Relaxed surfaces of IrB2 (Pmmn)

Miller indices refer to the conventional cell with roughly a = 3.2 Å, b = 4.5 Å, c = 4.0 Å. A slab's termination, or an adsorbate's site, needn't be the most stable one. Unless it was free, the lattice is the bulk crystal's, which may come from another functional.

A (110) slab (12 B and 6 Ir atoms), relaxed in RPBE:
18
Lattice="4.0482 0 0 0 5.5512 0 0 0 20.5581" pbc="T T F"
B 1.43 0.486 7.317
B 2.618 3.261 7.317
Ir 3.375 1.348 7.752
Ir 0.674 4.124 7.752
B 1.393 2.102 7.996
B 2.655 4.877 7.996
B 2.634 1.509 9.806
B 1.414 4.285 9.806
Ir 0.668 2.29 10.279
Ir 3.38 5.066 10.279
B 1.414 0.296 10.752
B 2.634 3.071 10.752
B 1.393 2.479 12.562
B 2.655 5.255 12.562
Ir 0.674 0.457 12.806
Ir 3.375 3.232 12.806
B 2.618 1.319 13.241
B 1.43 4.095 13.241

A (110) slab with C added as an adsorbate (24 B, 1 C and 12 Ir atoms), relaxed in RPBE with the first 20 atoms held:
37
Lattice="4.0482 5.5512 0 -4.0482 5.5512 0 0 0 20.5581" pbc="T T F"
B -1.43 3.261 6.067
B -2.618 6.037 6.067
B 1.43 6.037 6.067
B -1.43 8.813 6.067
Ir -0.674 1.348 6.502
Ir 0.674 4.124 6.502
Ir -0.674 6.899 6.502
Ir 0.674 9.675 6.502
B 1.393 2.102 6.746
B -1.393 4.877 6.746
B 2.655 4.877 6.746
B 1.393 7.653 6.746
B -2.634 4.285 8.556
B 1.414 4.285 8.556
B -1.414 7.06 8.556
B 2.634 7.06 8.556
Ir 0.668 2.29 9.029
Ir -0.668 5.066 9.029
Ir 3.38 5.066 9.029
Ir 0.668 7.841 9.029
B -1.42 3.101 9.518
B -2.598 5.87 9.487
B -1.442 8.612 9.536
B 1.403 5.864 9.595
B 1.518 2.62 11.261
B 2.716 5.349 11.259
Ir -0.439 8.894 11.362
Ir -0.644 3.412 11.491
Ir -3.302 6.114 11.452
Ir 0.752 6.023 11.694
B 1.476 8.084 11.842
B -1.341 5.444 11.939
B -2.594 4.225 12.012
B 2.745 6.955 11.955
B 1.523 4.127 12.329
B -1.505 7.1 12.381
C -1.876 8.473 12.912

A (110) slab (24 B and 12 Ir atoms), relaxed in RPBE with the first 20 atoms held:
36
Lattice="4.0482 5.5512 0 -4.0482 5.5512 0 0 0 20.5581" pbc="T T F"
B -1.43 3.261 6.067
B -2.618 6.037 6.067
B 1.43 6.037 6.067
B -1.43 8.813 6.067
Ir -0.674 1.348 6.502
Ir 0.674 4.124 6.502
Ir -0.674 6.899 6.502
Ir 0.674 9.675 6.502
B 1.393 2.102 6.746
B -1.393 4.877 6.746
B 2.655 4.877 6.746
B 1.393 7.653 6.746
B -2.634 4.285 8.556
B 1.414 4.285 8.556
B -1.414 7.06 8.556
B 2.634 7.06 8.556
Ir 0.668 2.29 9.029
Ir -0.668 5.066 9.029
Ir 3.38 5.066 9.029
Ir 0.668 7.841 9.029
B -1.428 3.095 9.52
B -2.629 5.848 9.528
B 1.406 5.841 9.518
B -1.418 8.626 9.481
B 1.403 2.476 11.27
B 2.634 5.285 11.321
B 1.383 8.046 11.285
Ir 0.643 5.995 11.548
Ir -0.689 8.819 11.51
Ir -0.657 3.262 11.552
Ir -3.376 6.008 11.578
B -2.657 4.065 12.006
B 1.411 4.09 11.966
B -1.411 5.249 12.034
B -1.429 6.914 12.036
B 2.597 6.896 11.978
